Relaxed surfaces of Te2HgTi (P63/mmc)

Miller indices refer to the conventional cell with roughly a = 3.8 Å, c = 17.9 Å. A slab's termination, or an adsorbate's site, needn't be the most stable one. Unless it was free, the lattice is the bulk crystal's, which may come from another functional.

A (0001) slab with Cl added as an adsorbate (1 Cl, 6 Hg, 12 Te and 6 Ti atoms), relaxed in RPBE with the first 18 atoms held:
25
Lattice="0 6.5383 0 -5.6623 3.2692 0 0 0 30.8734" pbc="T T F"
Hg -1.887 1.09 3.838
Hg -3.775 4.359 3.838
Hg 0 4.359 3.838
Te -3.775 2.179 9.177
Te 0 2.179 9.177
Te -1.887 5.449 9.177
Ti 0 0 10.913
Ti -1.887 3.269 10.913
Ti -3.775 6.538 10.913
Te -1.887 1.09 12.648
Te -3.775 4.359 12.648
Te 0 4.359 12.648
Hg -3.775 2.179 15.725
Hg 0 2.179 15.725
Hg -1.887 5.449 15.725
Te -1.887 1.09 18.802
Te -3.775 4.359 18.802
Te 0 4.359 18.802
Ti -1.887 3.194 20.546
Ti -5.597 3.307 20.546
Ti -3.84 6.576 20.546
Te -1.887 5.449 22.115
Te -3.775 2.179 22.32
Te 0 2.179 22.32
Cl -1.887 5.449 24.606

A (0001) slab with Cl added as an adsorbate (1 Cl, 6 Hg, 12 Te and 6 Ti atoms), relaxed in RPBE with the first 18 atoms held:
25
Lattice="0 6.5383 0 -5.6623 3.2692 0 0 0 30.8734" pbc="T T F"
Te -3.775 2.179 6.059
Te 0 2.179 6.059
Te -1.887 5.449 6.059
Ti 0 0 7.819
Ti -1.887 3.269 7.819
Ti -3.775 6.538 7.819
Te -1.887 1.09 9.572
Te -3.775 4.359 9.572
Te 0 4.359 9.572
Hg -3.775 2.179 12.648
Hg 0 2.179 12.648
Hg -1.887 5.449 12.648
Te -1.887 1.09 15.725
Te -3.775 4.359 15.725
Te 0 4.359 15.725
Ti 0 0 17.461
Ti -1.887 3.269 17.461
Ti -3.775 6.538 17.461
Te -3.775 2.179 19.22
Te 0 2.179 19.22
Te -1.887 5.449 19.22
Hg -2.334 1.348 24.259
Hg -0.89 3.83 24.72
Hg -3.762 5.394 24.72
Cl -5.159 2.979 25.117

A (0001) slab with Cl added as an adsorbate (1 Cl, 6 Hg, 12 Te and 6 Ti atoms), relaxed in RPBE with the first 18 atoms held:
25
Lattice="0 6.5383 0 -5.6623 3.2692 0 0 0 30.8734" pbc="T T F"
Te -3.775 2.179 6.059
Te 0 2.179 6.059
Te -1.887 5.449 6.059
Ti 0 0 7.819
Ti -1.887 3.269 7.819
Ti -3.775 6.538 7.819
Te -1.887 1.09 9.572
Te -3.775 4.359 9.572
Te 0 4.359 9.572
Hg -3.775 2.179 12.648
Hg 0 2.179 12.648
Hg -1.887 5.449 12.648
Te -1.887 1.09 15.725
Te -3.775 4.359 15.725
Te 0 4.359 15.725
Ti 0 0 17.461
Ti -1.887 3.269 17.461
Ti -3.775 6.538 17.461
Te -3.775 2.18 19.219
Te 0 2.179 19.219
Te -1.887 5.449 19.219
Hg -0.45 3.7 24.193
Hg -2.683 7.568 24.193
Hg -3.241 4.667 24.553
Cl -5.332 3.46 25.479

A (0001) slab (6 Hg, 12 Te and 6 Ti atoms), relaxed in RPBE with the first 18 atoms held:
24
Lattice="0 6.5383 0 -5.6623 3.2692 0 0 0 30.8734" pbc="T T F"
Te -3.775 2.179 6.059
Te 0 2.179 6.059
Te -1.887 5.449 6.059
Ti 0 0 7.819
Ti -1.887 3.269 7.819
Ti -3.775 6.538 7.819
Te -1.887 1.09 9.572
Te -3.775 4.359 9.572
Te 0 4.359 9.572
Hg -3.775 2.179 12.648
Hg 0 2.179 12.648
Hg -1.887 5.449 12.648
Te -1.887 1.09 15.725
Te -3.775 4.359 15.725
Te 0 4.359 15.725
Ti 0 0 17.461
Ti -1.887 3.269 17.461
Ti -3.775 6.538 17.461
Te -3.779 2.182 19.217
Te -1.887 5.445 19.219
Te -5.659 5.45 19.219
Hg -2.185 1.262 23.666
Hg -4.147 4.567 27.292
Hg -0.366 4.577 27.292
